Relaxed crystal structures

Cs2RbAu3As2 (R-3m), relaxed in r2SCAN+rVV10:
{"group": "R-3m", "cell": {"a": 6.484, "c": 20.985}, "sites": [["Cs", "6c", 0, 0, 0.4129], ["Rb", "3a", 0, 0, 0], ["Au", "9d", 0.5, 0, 0.5], ["As", "6c", 0, 0, 0.2452]]}

Rb3As (P63/mmc), relaxed in r2SCAN+rVV10:
{"group": "P6_3/mmc", "cell": {"a": 6.023, "c": 10.626}, "sites": [["As", "2c", "1/3", "2/3", 0.25], ["Rb", "2b", 0, 0, 0.25], ["Rb", "4f", "1/3", "2/3", 0.5818]]}

RbAu (Pm-3m), relaxed in r2SCAN+rVV10:
{"group": "Pm-3m", "cell": {"a": 4.028}, "sites": [["Rb", "1a", 0, 0, 0], ["Au", "1b", 0.5, 0.5, 0.5]]}

CsRb4AuAs2 (R-3m), relaxed in r2SCAN+rVV10:
{"group": "R-3m", "cell": {"a": 5.934, "c": 27.87}, "sites": [["Au", "3a", 0, 0, 0], ["Cs", "3b", 0, 0, 0.5], ["As", "6c", 0, 0, 0.0894], ["Rb", "6c", 0, 0, 0.3647], ["Rb", "6c", 0, 0, 0.2176]]}

Cs5AuAs2 (R-3m), relaxed in r2SCAN+rVV10:
{"group": "R-3m", "cell": {"a": 6.17, "c": 28.167}, "sites": [["Au", "3a", 0, 0, 0], ["Cs", "3b", 0, 0, 0.5], ["As", "6c", 0, 0, 0.0886], ["Cs", "6c", 0, 0, 0.3632], ["Cs", "6c", 0, 0, 0.2171]]}

Cs3As (Fm-3m), relaxed in r2SCAN:
{"group": "Fm-3m", "cell": {"a": 8.849}, "sites": [["As", "4a", 0, 0, 0], ["Cs", "4b", 0.5, 0.5, 0.5], ["Cs", "8c", 0.25, 0.25, 0.25]]}

CsAu (Cmcm), relaxed in r2SCAN:
{"group": "Cmcm", "cell": {"a": 5.054, "b": 12.708, "c": 4.999}, "sites": [["Cs", "4c", 0, 0.1411, 0.25], ["Au", "4c", 0, 0.4392, 0.25]]}

Cs2RbAs (P63/mmc), relaxed in r2SCAN+rVV10:
{"group": "P6_3/mmc", "cell": {"a": 6.056, "c": 11.277}, "sites": [["As", "2c", "1/3", "2/3", 0.25], ["Rb", "2b", 0, 0, 0.25], ["Cs", "4f", "1/3", "2/3", 0.5827]]}

CsAu (Pnma), relaxed in r2SCAN:
{"group": "Pnma", "cell": {"a": 9.417, "b": 4.982, "c": 6.821}, "sites": [["Cs", "4c", 0.1806, 0.25, 0.117], ["Au", "4c", 0.0298, 0.25, 0.6046]]}

CsAu (Pnma), relaxed in r2SCAN+rVV10:
{"group": "Pnma", "cell": {"a": 9.274, "b": 4.894, "c": 6.72}, "sites": [["Cs", "4c", 0.179, 0.25, 0.1139], ["Au", "4c", 0.0306, 0.25, 0.6056]]}

RbAu (Pnma), relaxed in r2SCAN+rVV10:
{"group": "Pnma", "cell": {"a": 8.85, "b": 4.8, "c": 6.512}, "sites": [["Rb", "4c", 0.1789, 0.25, 0.1191], ["Au", "4c", 0.0332, 0.25, 0.6106]]}
